Relaxed point defects in ZnTiNb2O8 (C2/c)

Each is one defect in a periodic cell, named by the atoms that it adds and removes. Nearby atoms may have rearranged, and its site needn't be the most stable one. Unless it was free, the lattice is the bulk crystal's, which may come from another functional.

Zn in place of one O atom (Nb16O63Ti8Zn9, charge +5, atomic moments summing to 0.9 μB), loosely relaxed in r2SCAN:
96
Lattice="0.0789 0 -9.9653 9.3804 0 -4.893 0 -11.3836 0" pbc="T T T"
Ti 9.303 -9.43 -13.941
Nb 7.17 -6.756 -13.611
O 8.456 -7.956 -12.832
O 8.318 -10.6 -12.73
O 8.13 -5.102 -12.697
O 8.385 -2.087 -12.694
O 6.066 -0.51 -12.065
O 5.808 -9.013 -12.014
O 5.995 -6.318 -11.988
O 5.843 -3.52 -12.036
Nb 2.469 -10.277 -11.166
Ti 4.706 -7.438 -11.204
Nb 6.764 -10.3 -11.136
Zn 9.346 -7.364 -11.107
Nb 7.087 -4.634 -11.141
Ti 9.409 -2.156 -11.089
Zn 4.786 -1.845 -11.134
O 8.425 -9.331 -10.394
O 3.654 -9.071 -10.414
O 3.518 -6.331 -10.341
O 3.667 -3.521 -10.264
O 8.355 -3.462 -10.251
O 8.199 -0.712 -10.333
O 3.431 -0.539 -10.308
O 8.053 -6.24 -10.211
O 5.816 -7.845 -9.617
O 1.393 -5.111 -9.625
O 1.148 -2.124 -9.594
O 5.998 -10.744 -9.506
O 1.282 -10.647 -9.532
O 1.165 -7.99 -9.45
O 5.935 -5.008 -9.49
O 5.845 -2.241 -9.462
Zn 4.667 -9.413 -8.677
Nb 2.36 -6.719 -8.7
Zn 0.076 -3.919 -8.743
Ti 4.718 -3.835 -8.681
Nb 7.1 -1.095 -8.687
Nb 2.438 -1.041 -8.732
Nb 7.025 -6.726 -8.645
Zn 9.405 -3.96 -8.554
Ti 9.377 -9.405 -8.531
O 8.187 -10.683 -7.872
O 8.305 -7.944 -7.924
O 3.633 -2.201 -7.892
O 3.385 -10.701 -7.805
O 3.629 -7.812 -7.76
O 3.502 -4.996 -7.85
O 8.064 -5.134 -7.717
O 8.323 -2.151 -7.726
O 1.372 -6.281 -7.101
O 5.803 -3.559 -7.079
O 6.037 -0.598 -7.07
O 5.791 -9.093 -6.989
O 5.93 -6.345 -6.992
O 1.148 -3.447 -7.045
O 1.344 -0.628 -6.971
Zn 0.077 -10.781 -6.273
Nb 6.9 -10.383 -6.266
Ti 4.722 -7.479 -6.162
Zn 9.372 -7.389 -6.181
Nb 2.399 -4.636 -6.182
Zn 4.816 -2.009 -6.205
Nb 7.099 -4.614 -6.133
Ti 9.355 -1.871 -6.093
Nb 2.896 -10.639 -5.991
O 8.27 -9.165 -5.432
O 3.694 -9.099 -5.369
O 3.478 -6.342 -5.358
O 3.666 -3.554 -5.269
O 8.31 -3.404 -5.329
O 8.172 -0.642 -5.302
O 8.072 -6.252 -5.235
O 3.642 -0.715 -5.158
O 1.289 -10.593 -4.736
O 1.083 -7.934 -4.624
O 5.801 -7.796 -4.581
O 1.354 -5.096 -4.623
O 1.176 -2.085 -4.648
O 6.09 -10.734 -4.542
O 5.949 -5.026 -4.492
O 5.84 -2.284 -4.437
Zn 4.705 -9.491 -3.675
Nb 2.282 -6.763 -3.744
Ti 4.718 -3.905 -3.664
Nb 7.016 -1.072 -3.712
Nb 2.371 -1.166 -3.509
O 3.299 -10.785 -2.872
O 3.474 -5.029 -2.859
O 3.592 -7.813 -2.82
O 3.624 -2.311 -2.827
O 1.091 -9.188 -2.156
O 1.325 -6.245 -2.148
O 1.117 -3.376 -2.064
O 1.206 -0.655 -2.037
Nb 2.312 -4.585 -1.242

Zn in place of one Nb atom (Nb15O64Ti8Zn9, charge -2, atomic moments summing to 0.9 μB), loosely relaxed in r2SCAN:
96
Lattice="0.0789 0 -9.9653 9.3804 0 -4.893 0 -11.3836 0" pbc="T T T"
Nb 7.112 -6.786 -13.631
Zn 9.424 -3.859 -13.61
O 8.194 -10.699 -12.799
O 8.337 -7.95 -12.805
O 8.117 -5.104 -12.729
O 8.375 -2.15 -12.725
O 5.848 -9.125 -11.955
O 5.978 -6.371 -11.979
O 5.833 -3.553 -12.047
O 6.08 -0.598 -12.022
Nb 2.453 -10.305 -11.157
Nb 7.095 -10.292 -11.211
Zn 4.752 -1.864 -11.17
Ti 4.717 -7.497 -11.126
Nb 2.343 -4.67 -11.118
Nb 7.134 -4.616 -11.145
O 3.691 -9.137 -10.394
O 3.518 -6.38 -10.373
O 3.684 -3.556 -10.277
O 8.35 -3.432 -10.334
O 8.22 -0.677 -10.307
O 3.433 -0.6 -10.298
O 8.353 -9.218 -10.227
O 8.113 -6.279 -10.247
O 6.086 -10.782 -9.552
O 5.831 -7.823 -9.55
O 1.349 -5.096 -9.577
O 1.151 -2.156 -9.614
O 1.312 -10.743 -9.536
O 1.119 -8.026 -9.545
O 5.983 -5.013 -9.492
O 5.839 -2.26 -9.47
Ti 0.183 -9.391 -8.784
Zn 4.735 -9.504 -8.684
Zn 2.377 -6.737 -8.718
Ti 4.737 -3.866 -8.682
Nb 2.439 -1.081 -8.704
Nb 7.006 -1.036 -8.684
Ti 9.409 -9.546 -8.634
Nb 7.136 -6.761 -8.639
O 3.664 -2.246 -7.894
O 3.425 -10.803 -7.803
O 8.185 -10.691 -7.81
O 3.681 -7.888 -7.778
O 8.343 -7.94 -7.818
O 8.095 -5.1 -7.752
O 3.577 -4.975 -7.818
O 8.336 -2.116 -7.762
O 1.126 -9.26 -7.09
O 1.422 -6.304 -7.053
O 5.821 -3.541 -7.067
O 6.043 -0.606 -7.063
O 5.807 -9.132 -6.973
O 5.967 -6.371 -7.01
O 1.145 -3.416 -7.022
O 1.287 -0.688 -7.047
Zn 0.078 -7.513 -6.252
Ti 4.652 -7.532 -6.273
Nb 2.332 -4.663 -6.28
Nb 2.449 -10.311 -6.212
Nb 6.996 -10.328 -6.158
Nb 7.087 -4.639 -6.151
Zn 4.721 -1.876 -6.173
Ti 9.374 -1.851 -6.162
Ti 0.059 -1.834 -6.226
O 3.625 -9.13 -5.363
O 8.292 -3.436 -5.361
O 8.279 -9.283 -5.256
O 3.518 -6.372 -5.342
O 8.052 -6.284 -5.251
O 3.639 -3.572 -5.297
O 8.158 -0.702 -5.327
O 3.394 -0.593 -5.311
O 5.999 -10.812 -4.571
O 1.26 -10.694 -4.562
O 5.785 -7.855 -4.581
O 1.352 -5.108 -4.64
O 1.113 -2.129 -4.619
O 1.122 -7.942 -4.519
O 5.926 -5.011 -4.506
O 5.795 -2.246 -4.462
Zn 4.702 -9.517 -3.681
Nb 2.338 -6.754 -3.727
Ti 4.659 -3.867 -3.708
Zn 0.046 -3.847 -3.736
Nb 2.416 -1.052 -3.7
Nb 6.997 -1.048 -3.654
O 3.459 -5 -2.877
O 3.608 -2.256 -2.913
O 3.364 -10.795 -2.807
O 3.611 -7.83 -2.799
O 1.097 -9.257 -2.149
O 1.332 -6.273 -2.138
O 1.233 -0.687 -2.064
O 1.1 -3.454 -2.024
Zn 0.038 -7.498 -1.216

Ti in place of one O atom (Nb16O63Ti9Zn8, charge +2), loosely relaxed in r2SCAN:
96
Lattice="0.0789 0 -9.9653 9.3804 0 -4.893 0 -11.3836 0" pbc="T T T"
Zn 9.352 -3.39 -13.647
O 8.408 -7.786 -12.803
O 8.22 -10.629 -12.749
O 8.097 -5.084 -12.719
O 8.356 -2.046 -12.649
O 5.841 -3.556 -12.071
O 5.867 -9.076 -11.975
O 6.081 -0.554 -12.015
O 5.985 -6.318 -11.939
Ti 4.797 -7.6 -11.166
Zn 4.735 -1.802 -11.163
Nb 2.453 -10.27 -11.146
Nb 7.067 -10.268 -11.116
Nb 7.089 -4.555 -11.075
Ti 9.331 -1.721 -11.005
O 3.658 -6.218 -10.572
O 8.387 -3.387 -10.361
O 3.519 -8.928 -10.25
O 3.671 -3.507 -10.27
O 3.442 -0.519 -10.26
O 8.34 -9.205 -10.204
O 8.111 -6.242 -10.232
O 8.177 -0.585 -10.242
O 1.393 -5.101 -9.715
O 1.153 -2.062 -9.648
O 6.038 -10.777 -9.538
O 1.305 -10.616 -9.5
O 5.806 -7.817 -9.542
O 5.999 -4.979 -9.462
O 5.814 -2.262 -9.469
O 1.094 -7.703 -9.35
Nb 2.833 -6.864 -8.907
Nb 7.156 -6.762 -8.659
Ti 4.713 -3.827 -8.661
Nb 2.455 -1.043 -8.67
Zn 4.751 -9.612 -8.613
Ti 9.402 -9.55 -8.618
Ti 0.077 -9.477 -8.636
Nb 6.936 -1.04 -8.592
Ti 0.3 -6.083 -8.463
O 3.603 -5.199 -7.936
O 3.581 -2.333 -7.87
O 3.41 -10.837 -7.753
O 8.168 -10.702 -7.774
O 8.335 -7.957 -7.832
O 8.305 -2.11 -7.779
O 3.721 -8.002 -7.699
O 8.11 -5.115 -7.716
O 1.051 -4.19 -7.334
O 1.134 -9.242 -7.064
O 5.798 -3.57 -7.056
O 1.28 -0.758 -7.031
O 5.995 -0.596 -7.014
O 5.854 -9.161 -6.944
O 6.016 -6.418 -6.945
Nb 2.427 -10.327 -6.151
Ti 4.778 -7.6 -6.181
Zn 0.282 -7.368 -6.16
Nb 2.395 -4.848 -6.235
Nb 7.098 -4.639 -6.152
Zn 4.651 -1.866 -6.163
Ti 9.366 -1.804 -6.217
Nb 7.086 -10.296 -6.113
Zn 9.364 -7.528 -6.148
O 3.647 -9.177 -5.351
O 3.459 -6.455 -5.41
O 3.618 -3.595 -5.361
O 8.275 -3.407 -5.375
O 8.151 -0.676 -5.297
O 8.339 -9.19 -5.215
O 3.384 -0.596 -5.249
O 8.165 -6.244 -5.075
O 1.133 -2.178 -4.67
O 5.788 -7.943 -4.582
O 1.34 -5.187 -4.649
O 6.038 -10.795 -4.529
O 1.232 -10.732 -4.537
O 1.148 -7.998 -4.479
O 5.902 -5.075 -4.509
O 5.78 -2.272 -4.473
Zn 0.058 -3.886 -3.769
Zn 4.659 -9.618 -3.667
Nb 2.326 -6.785 -3.665
Ti 4.656 -3.844 -3.748
Nb 2.382 -1.092 -3.677
Nb 6.923 -1.029 -3.675
Nb 6.875 -6.771 -3.609
O 3.435 -4.994 -2.953
O 3.607 -2.276 -2.895
O 3.357 -10.806 -2.757
O 3.649 -7.865 -2.806
O 1.073 -9.224 -2.092
O 1.337 -6.281 -2.111
O 1.092 -3.358 -2.09
O 1.22 -0.621 -2.053
Nb 2.317 -4.56 -1.276

Ti in place of one O atom (Nb16O63Ti9Zn8, charge +4), loosely relaxed in r2SCAN:
96
Lattice="0.0789 0 -9.9653 9.3804 0 -4.893 0 -11.3836 0" pbc="T T T"
Ti 9.445 -9.573 -13.661
O 8.229 -10.704 -12.786
O 8.349 -7.953 -12.816
O 8.383 -2.185 -12.739
O 8.27 -5.161 -12.624
O 5.803 -3.394 -12.065
O 6.095 -0.583 -12.059
O 5.85 -9.118 -11.988
O 6.024 -6.323 -12.007
Nb 7.015 -10.373 -11.176
Nb 2.478 -10.327 -11.168
Ti 4.789 -7.645 -11.219
Nb 6.789 -4.654 -11.2
Zn 4.717 -1.731 -11.189
Zn 9.292 -7.97 -11.061
Ti 9.402 -1.849 -11.127
O 3.552 -6.402 -10.455
O 8.383 -3.663 -10.453
O 3.68 -9.088 -10.348
O 8.274 -6.341 -10.263
O 3.69 -3.569 -10.3
O 8.17 -0.752 -10.306
O 8.314 -9.379 -10.154
O 3.432 -0.583 -10.226
O 6.039 -10.823 -9.563
O 5.88 -7.774 -9.615
O 1.424 -5.133 -9.622
O 1.139 -2.124 -9.607
O 1.302 -10.728 -9.53
O 1.121 -7.936 -9.485
O 5.996 -5.028 -9.507
O 5.813 -2.258 -9.473
Nb 2.472 -6.79 -8.89
Zn 0.084 -3.805 -8.845
Zn 4.71 -9.62 -8.664
Ti 4.785 -3.721 -8.744
Nb 2.431 -1.101 -8.657
Nb 7.122 -6.784 -8.572
Zn 9.39 -3.758 -8.553
Nb 7.026 -1.03 -8.629
O 3.613 -5.129 -8.035
O 3.403 -10.862 -7.763
O 8.167 -10.733 -7.784
O 8.343 -7.979 -7.847
O 3.58 -7.829 -7.759
O 8.076 -5.093 -7.791
O 3.501 -2.477 -7.768
O 8.309 -2.135 -7.747
O 1.125 -9.268 -7.131
O 5.744 -3.59 -7.07
O 6.016 -0.568 -7.058
O 5.78 -9.104 -7.024
O 5.978 -6.395 -7.005
O 1.105 -3.611 -7.018
O 1.263 -0.732 -7.04
Nb 2.763 -4.489 -6.469
Nb 2.427 -10.307 -6.174
Nb 6.979 -10.279 -6.152
Ti 4.71 -7.564 -6.197
Ti 0.146 -5.169 -6.183
Nb 7.101 -4.601 -6.167
Ti 9.381 -1.777 -6.147
Zn 4.735 -1.744 -6.14
O 3.508 -6.253 -5.484
O 3.622 -9.079 -5.389
O 8.293 -3.395 -5.395
O 8.288 -9.215 -5.255
O 8.1 -6.254 -5.281
O 3.372 -0.558 -5.285
O 8.162 -0.641 -5.322
O 3.65 -3.36 -5.203
O 1.395 -5.05 -4.796
O 6.02 -10.794 -4.576
O 5.786 -7.828 -4.607
O 1.063 -2.18 -4.632
O 1.258 -10.704 -4.549
O 1.145 -7.943 -4.548
O 5.992 -4.982 -4.47
O 5.823 -2.246 -4.487
Nb 2.36 -6.737 -3.794
Ti 0.043 -9.599 -3.661
Zn 4.67 -9.602 -3.709
Nb 7.109 -6.785 -3.739
Ti 4.682 -3.808 -3.733
Nb 2.382 -1.102 -3.715
Nb 7.031 -1.076 -3.69
O 3.643 -7.805 -2.865
O 3.476 -4.983 -2.918
O 3.592 -2.238 -2.865
O 3.37 -10.816 -2.783
O 1.344 -6.24 -2.224
O 1.104 -9.23 -2.093
O 1.232 -0.651 -2.072
O 1.104 -3.382 -2.022
Zn 0.064 -7.507 -1.274
Nb 2.296 -4.603 -1.288

Ti in place of one O atom (Nb16O63Ti9Zn8, charge +6), loosely relaxed in r2SCAN:
96
Lattice="0.0789 0 -9.9653 9.3804 0 -4.893 0 -11.3836 0" pbc="T T T"
Nb 7.261 -6.69 -13.657
Ti 9.364 -9.693 -13.595
O 8.535 -7.945 -12.992
O 8.22 -10.78 -12.797
O 8.135 -5.108 -12.758
O 8.334 -2.168 -12.739
O 5.787 -3.561 -12.094
O 6.068 -0.582 -12.097
O 5.859 -9.129 -11.999
O 6.031 -6.39 -12.04
Ti 4.871 -7.601 -11.267
Zn 4.745 -1.787 -11.255
Nb 7.105 -4.561 -11.159
Nb 6.972 -10.392 -11.134
Zn 8.929 -7.582 -11.121
Ti 9.368 -1.856 -11.143
O 3.595 -6.335 -10.484
O 3.602 -9.048 -10.4
O 8.32 -3.386 -10.351
O 3.43 -0.547 -10.393
O 8.344 -9.286 -10.309
O 3.619 -3.533 -10.283
O 8.186 -0.67 -10.312
O 8.047 -6.175 -10.246
O 1.132 -2.157 -9.651
O 1.331 -10.626 -9.592
O 5.778 -7.798 -9.596
O 1.405 -5.133 -9.645
O 5.841 -2.187 -9.556
O 6.028 -10.765 -9.547
O 5.941 -4.941 -9.53
Nb 2.787 -6.231 -8.794
Ti 4.879 -3.61 -8.759
Nb 2.477 -1.071 -8.834
Ti 9.393 -9.594 -8.696
Zn 4.688 -9.501 -8.706
Nb 7.062 -6.707 -8.661
Zn 0.088 -3.839 -8.736
Zn 9.329 -3.84 -8.651
Nb 7.066 -1.018 -8.63
O 8.293 -7.951 -8.007
O 3.452 -10.831 -7.861
O 3.66 -2.207 -7.931
O 8.181 -10.698 -7.835
O 3.552 -7.773 -7.804
O 8.051 -5.092 -7.762
O 3.598 -4.897 -7.813
O 8.305 -2.13 -7.746
O 1.219 -9.257 -7.164
O 1.421 -6.378 -7.205
O 5.826 -3.474 -7.113
O 1.279 -0.71 -7.129
O 6.055 -0.526 -7.056
O 5.802 -9.073 -6.996
O 5.922 -6.323 -7.023
O 1.124 -3.468 -7.032
Ti 2.195 -7.905 -6.392
Zn 9.221 -7.564 -6.298
Nb 2.506 -10.773 -6.209
Nb 7.008 -10.297 -6.16
Nb 7.103 -4.568 -6.172
Zn 4.759 -1.886 -6.221
Ti 4.95 -7.557 -6.11
Nb 2.265 -4.584 -6.102
Ti 9.343 -1.821 -6.118
O 3.49 -9.142 -5.579
O 3.375 -6.525 -5.433
O 8.412 -9.204 -5.289
O 8.079 -6.267 -5.327
O 3.627 -3.575 -5.307
O 8.294 -3.399 -5.346
O 8.143 -0.633 -5.317
O 3.471 -0.699 -5.24
O 1.148 -7.875 -4.748
O 1.12 -2.137 -4.678
O 6.03 -10.766 -4.589
O 1.242 -10.733 -4.596
O 5.824 -7.869 -4.557
O 1.294 -5.126 -4.584
O 5.92 -5.055 -4.562
O 5.766 -2.315 -4.5
Zn 4.653 -9.588 -3.737
Ti 4.726 -3.872 -3.741
Nb 6.973 -1.113 -3.719
Nb 2.277 -6.759 -3.555
Nb 2.318 -1.148 -3.589
O 3.33 -10.813 -2.88
O 3.626 -7.882 -2.884
O 3.397 -5.074 -2.945
O 3.551 -2.356 -2.886
O 1.104 -9.11 -2.243
O 1.059 -3.368 -2.11
O 1.186 -0.637 -2.06
O 1.273 -6.29 -2.037
Nb 2.306 -4.503 -1.355
Nb 2.376 -10.244 -1.291

Ti in place of one O atom (Nb16O63Ti9Zn8, charge -2), loosely relaxed in r2SCAN:
96
Lattice="0.0789 0 -9.9653 9.3804 0 -4.893 0 -11.3836 0" pbc="T T T"
Zn 9.292 -3.378 -13.732
O 8.23 -10.584 -12.816
O 8.529 -7.563 -12.839
O 7.894 -4.882 -12.8
O 8.316 -2.023 -12.699
O 6.081 -0.513 -12.051
O 5.967 -9.043 -11.981
O 5.735 -3.474 -12.012
O 5.954 -6.293 -11.946
Nb 2.495 -10.308 -11.18
Nb 7.162 -10.272 -11.193
Zn 4.763 -1.803 -11.205
Ti 4.771 -7.567 -11.125
Nb 2.359 -4.732 -11.051
Nb 6.957 -4.521 -11.087
Ti 9.422 -1.945 -11.093
O 3.713 -9.132 -10.359
O 3.639 -6.295 -10.418
O 8.096 -6.218 -10.293
O 8.282 -3.418 -10.3
O 8.231 -0.69 -10.338
O 3.455 -0.588 -10.303
O 8.406 -9.23 -10.216
O 3.599 -3.542 -10.224
O 1.14 -2.079 -9.654
O 6.107 -10.778 -9.567
O 1.332 -10.715 -9.528
O 1.198 -7.977 -9.487
O 5.854 -7.841 -9.535
O 1.185 -5.098 -9.474
O 5.943 -5.012 -9.45
O 5.815 -2.25 -9.494
Ti 0.204 -9.428 -8.768
Zn 4.785 -9.559 -8.662
Nb 2.543 -6.693 -8.671
Nb 7.21 -6.745 -8.718
Ti 4.722 -3.808 -8.662
Nb 2.453 -1.062 -8.703
Nb 6.997 -1.024 -8.704
Ti 0.288 -5.694 -7.865
O 3.603 -5.025 -7.878
O 3.624 -2.269 -7.886
O 3.441 -10.84 -7.8
O 8.204 -10.709 -7.815
O 8.366 -7.952 -7.837
O 8.338 -2.108 -7.821
O 3.698 -7.972 -7.725
O 8.076 -5.108 -7.749
O 1.158 -9.325 -7.085
O 0.901 -3.771 -7.099
O 5.789 -3.537 -7.067
O 6.045 -0.613 -7.076
O 5.857 -9.171 -6.952
O 5.965 -6.419 -7.022
O 1.306 -0.8 -7.037
Nb 2.266 -5.058 -6.313
Nb 2.487 -10.398 -6.172
Nb 7.084 -10.345 -6.175
Ti 4.747 -7.591 -6.228
Zn 0.745 -7.527 -6.223
Nb 7.041 -4.68 -6.154
Zn 4.699 -1.922 -6.19
Zn 9.317 -7.542 -6.06
O 3.66 -9.21 -5.374
O 8.196 -3.384 -5.433
O 3.492 -6.481 -5.312
O 3.578 -3.573 -5.313
O 8.155 -0.69 -5.335
O 3.416 -0.633 -5.297
O 8.307 -9.221 -5.237
O 8.018 -6.246 -5.221
O 6.014 -10.774 -4.584
O 1.27 -10.749 -4.553
O 5.792 -7.899 -4.57
O 1.114 -2.2 -4.619
O 1.316 -5.221 -4.504
O 5.843 -5.049 -4.541
O 5.765 -2.249 -4.451
O 1.225 -8.035 -4.411
Ti 4.514 -3.815 -3.814
Ti 0.068 -9.524 -3.737
Zn 4.705 -9.526 -3.651
Zn 0.064 -3.903 -3.728
Nb 2.375 -1.088 -3.713
Nb 6.929 -0.993 -3.717
Nb 2.328 -6.691 -3.599
Nb 6.909 -6.712 -3.631
O 3.577 -2.239 -2.881
O 3.39 -10.8 -2.814
O 3.67 -7.843 -2.766
O 3.404 -4.978 -2.849
O 1.094 -9.274 -2.097
O 1.244 -0.661 -2.079
O 1.314 -6.352 -1.984
O 1.057 -3.455 -1.972
Ti 0.014 -1.888 -1.375

Ti in place of one O atom (Nb16O63Ti9Zn8, charge +3, atomic moments summing to 0.8 μB), loosely relaxed in r2SCAN:
96
Lattice="0.0789 0 -9.9653 9.3804 0 -4.893 0 -11.3836 0" pbc="T T T"
Zn 9.435 -3.8 -13.755
Ti 9.444 -9.574 -13.667
O 8.226 -10.704 -12.789
O 8.314 -7.978 -12.832
O 8.247 -5.153 -12.658
O 8.38 -2.182 -12.737
O 5.83 -3.418 -12.057
O 6.099 -0.572 -12.051
O 5.833 -9.113 -11.976
O 6.013 -6.326 -11.987
Nb 2.474 -10.328 -11.171
Nb 7.028 -10.337 -11.178
Ti 4.765 -7.608 -11.202
Nb 6.856 -4.652 -11.171
Zn 4.731 -1.741 -11.186
Zn 9.359 -7.892 -11.107
Ti 9.406 -1.857 -11.124
O 3.522 -6.403 -10.417
O 8.394 -3.645 -10.424
O 3.668 -9.096 -10.35
O 3.679 -3.552 -10.292
O 8.184 -0.737 -10.314
O 8.339 -9.331 -10.188
O 8.241 -6.331 -10.244
O 3.435 -0.591 -10.227
O 6.055 -10.811 -9.566
O 5.859 -7.788 -9.603
O 1.398 -5.124 -9.617
O 1.132 -2.125 -9.61
O 1.299 -10.734 -9.534
O 1.097 -7.939 -9.484
O 5.967 -5.043 -9.5
O 5.826 -2.264 -9.479
Nb 2.428 -6.793 -8.823
Zn 4.708 -9.612 -8.67
Ti 4.79 -3.743 -8.746
Nb 2.434 -1.111 -8.659
Nb 7.143 -6.784 -8.62
Nb 7.036 -1.03 -8.645
O 3.613 -5.137 -8.033
O 3.408 -10.873 -7.771
O 8.173 -10.726 -7.8
O 8.343 -7.98 -7.84
O 3.575 -7.847 -7.753
O 8.074 -5.093 -7.787
O 3.494 -2.486 -7.758
O 8.322 -2.131 -7.764
O 1.13 -9.283 -7.141
O 5.739 -3.589 -7.065
O 6.024 -0.582 -7.067
O 5.775 -9.119 -7.02
O 5.98 -6.402 -7.009
O 1.109 -3.597 -7.042
O 1.267 -0.739 -7.042
Nb 2.762 -4.487 -6.465
Ti 0.205 -5.177 -6.251
Nb 2.431 -10.314 -6.175
Nb 6.979 -10.289 -6.162
Ti 4.725 -7.548 -6.204
Nb 7.092 -4.622 -6.172
Ti 9.38 -1.785 -6.156
Zn 4.744 -1.766 -6.144
O 3.519 -6.257 -5.476
O 3.618 -9.089 -5.392
O 8.278 -3.398 -5.414
O 8.293 -9.236 -5.269
O 8.081 -6.263 -5.272
O 8.16 -0.653 -5.327
O 3.385 -0.564 -5.289
O 3.653 -3.366 -5.182
O 1.392 -5.047 -4.775
O 6.019 -10.793 -4.577
O 1.263 -10.702 -4.551
O 5.778 -7.833 -4.607
O 1.08 -2.172 -4.635
O 1.151 -7.942 -4.533
O 5.973 -4.985 -4.478
O 5.824 -2.241 -4.477
Nb 2.353 -6.719 -3.791
Ti 0.042 -9.577 -3.679
Zn 4.671 -9.582 -3.709
Nb 7.088 -6.779 -3.715
Zn 0.03 -3.781 -3.669
Ti 4.688 -3.812 -3.711
Nb 2.394 -1.1 -3.716
Nb 7.027 -1.068 -3.681
O 3.638 -7.791 -2.857
O 3.477 -4.983 -2.897
O 3.604 -2.232 -2.856
O 3.373 -10.813 -2.788
O 1.337 -6.242 -2.213
O 1.103 -9.238 -2.099
O 1.237 -0.66 -2.074
O 1.105 -3.393 -2.019
Zn 0.047 -7.503 -1.271
Nb 2.292 -4.611 -1.263

Ti in place of one O atom (Nb16O63Ti9Zn8, charge +5, atomic moments summing to 0.9 μB), loosely relaxed in r2SCAN:
96
Lattice="0.0789 0 -9.9653 9.3804 0 -4.893 0 -11.3836 0" pbc="T T T"
Nb 7.265 -6.683 -13.651
Ti 9.362 -9.703 -13.59
O 8.516 -7.949 -12.995
O 8.208 -10.789 -12.792
O 8.134 -5.094 -12.759
O 8.33 -2.171 -12.741
O 5.78 -3.562 -12.095
O 6.064 -0.585 -12.098
O 5.853 -9.133 -11.991
O 6.021 -6.39 -12.038
Ti 4.859 -7.598 -11.26
Zn 4.739 -1.792 -11.257
Nb 7.104 -4.566 -11.158
Nb 6.981 -10.388 -11.135
Zn 8.981 -7.575 -11.132
Ti 9.39 -1.845 -11.145
O 3.574 -6.349 -10.47
O 3.601 -9.059 -10.403
O 8.307 -3.389 -10.357
O 3.426 -0.557 -10.388
O 8.342 -9.273 -10.31
O 8.042 -6.189 -10.257
O 3.622 -3.531 -10.278
O 8.182 -0.668 -10.313
O 1.135 -2.155 -9.655
O 1.317 -10.645 -9.606
O 5.776 -7.8 -9.596
O 1.402 -5.125 -9.642
O 5.836 -2.192 -9.554
O 6.029 -10.769 -9.548
O 5.936 -4.947 -9.526
Nb 2.763 -6.249 -8.757
Nb 2.474 -1.071 -8.815
Ti 9.394 -9.591 -8.691
Zn 4.698 -9.504 -8.707
Nb 7.06 -6.709 -8.661
Zn 0.082 -3.827 -8.746
Zn 9.328 -3.824 -8.654
Ti 4.877 -3.617 -8.749
Nb 7.064 -1.022 -8.635
O 8.302 -7.945 -8.011
O 3.44 -10.821 -7.876
O 3.661 -2.213 -7.924
O 8.184 -10.699 -7.837
O 3.564 -7.79 -7.808
O 8.049 -5.087 -7.771
O 3.599 -4.901 -7.809
O 8.306 -2.13 -7.749
O 1.164 -9.257 -7.21
O 1.419 -6.379 -7.205
O 5.822 -3.47 -7.109
O 1.271 -0.733 -7.134
O 6.056 -0.529 -7.061
O 5.837 -9.071 -7.008
O 5.929 -6.333 -7.022
O 1.116 -3.477 -7.035
Ti 2.254 -7.937 -6.342
Zn 9.219 -7.566 -6.297
Nb 2.453 -10.646 -6.248
Nb 7.023 -10.301 -6.157
Nb 7.103 -4.568 -6.175
Zn 4.739 -1.849 -6.216
Ti 4.95 -7.582 -6.092
Nb 2.255 -4.598 -6.104
Ti 9.369 -1.806 -6.138
O 3.613 -9.156 -5.541
O 3.383 -6.504 -5.424
O 8.286 -3.396 -5.353
O 8.409 -9.194 -5.299
O 8.086 -6.259 -5.324
O 3.614 -3.577 -5.309
O 3.431 -0.679 -5.263
O 8.15 -0.638 -5.32
O 1.169 -7.889 -4.723
O 1.095 -2.152 -4.67
O 6.041 -10.77 -4.589
O 1.229 -10.725 -4.601
O 1.282 -5.127 -4.581
O 5.918 -5.042 -4.562
O 5.845 -7.855 -4.543
O 5.754 -2.306 -4.503
Zn 4.664 -9.602 -3.73
Ti 4.72 -3.865 -3.748
Nb 2.356 -1.132 -3.658
Nb 6.978 -1.116 -3.718
Nb 2.284 -6.746 -3.55
O 3.335 -10.811 -2.876
O 3.625 -7.877 -2.88
O 3.395 -5.068 -2.936
O 3.545 -2.352 -2.892
O 1.097 -9.126 -2.232
O 1.05 -3.388 -2.093
O 1.197 -0.647 -2.088
O 1.27 -6.296 -2.033
Nb 2.375 -10.262 -1.289
Nb 2.303 -4.507 -1.335
